Relaxed crystal structures

Cu2CdCl4 (I-4), relaxed in r2SCAN+rVV10:
{"group": "I-4", "cell": {"a": 5.467, "c": 10.516}, "sites": [["Cd", "2a", 0, 0, 0], ["Cu", "2b", 0, 0, 0.5], ["Cu", "2c", 0, 0.5, 0.25], ["Cl", "8g", 0.2683, 0.2608, 0.1343]]}

Cs2HgCl4 (I4/mmm), relaxed in r2SCAN+rVV10:
{"group": "I4/mmm", "cell": {"a": 5.329, "c": 16.742}, "sites": [["Cs", "4e", 0, 0, 0.3607], ["Hg", "2a", 0, 0, 0], ["Cl", "4c", 0, 0.5, 0], ["Cl", "4e", 0, 0, 0.1564]]}

NeHg2Cl4 (I-4), relaxed in r2SCAN+rVV10:
{"group": "I-4", "cell": {"a": 7.052, "c": 7.459}, "sites": [["Hg", "2a", 0, 0, 0], ["Hg", "2c", 0, 0.5, 0.25], ["Ne", "2b", 0, 0, 0.5], ["Cl", "8g", 0.2163, 0.2259, 0.1628]]}

Cu2ZnCl4 (I-4), relaxed in r2SCAN+rVV10:
{"group": "I-4", "cell": {"a": 5.243, "c": 10.537}, "sites": [["Zn", "2a", 0, 0, 0], ["Cu", "2b", 0, 0, 0.5], ["Cu", "2c", 0, 0.5, 0.25], ["Cl", "8g", 0.2551, 0.2394, 0.1276]]}

CdIn2Cl4 (I4/mmm), relaxed in r2SCAN+rVV10:
{"group": "I4/mmm", "cell": {"a": 5.145, "c": 15.486}, "sites": [["In", "4e", 0, 0, 0.3578], ["Cd", "2a", 0, 0, 0], ["Cl", "4c", 0, 0.5, 0], ["Cl", "4e", 0, 0, 0.1681]]}
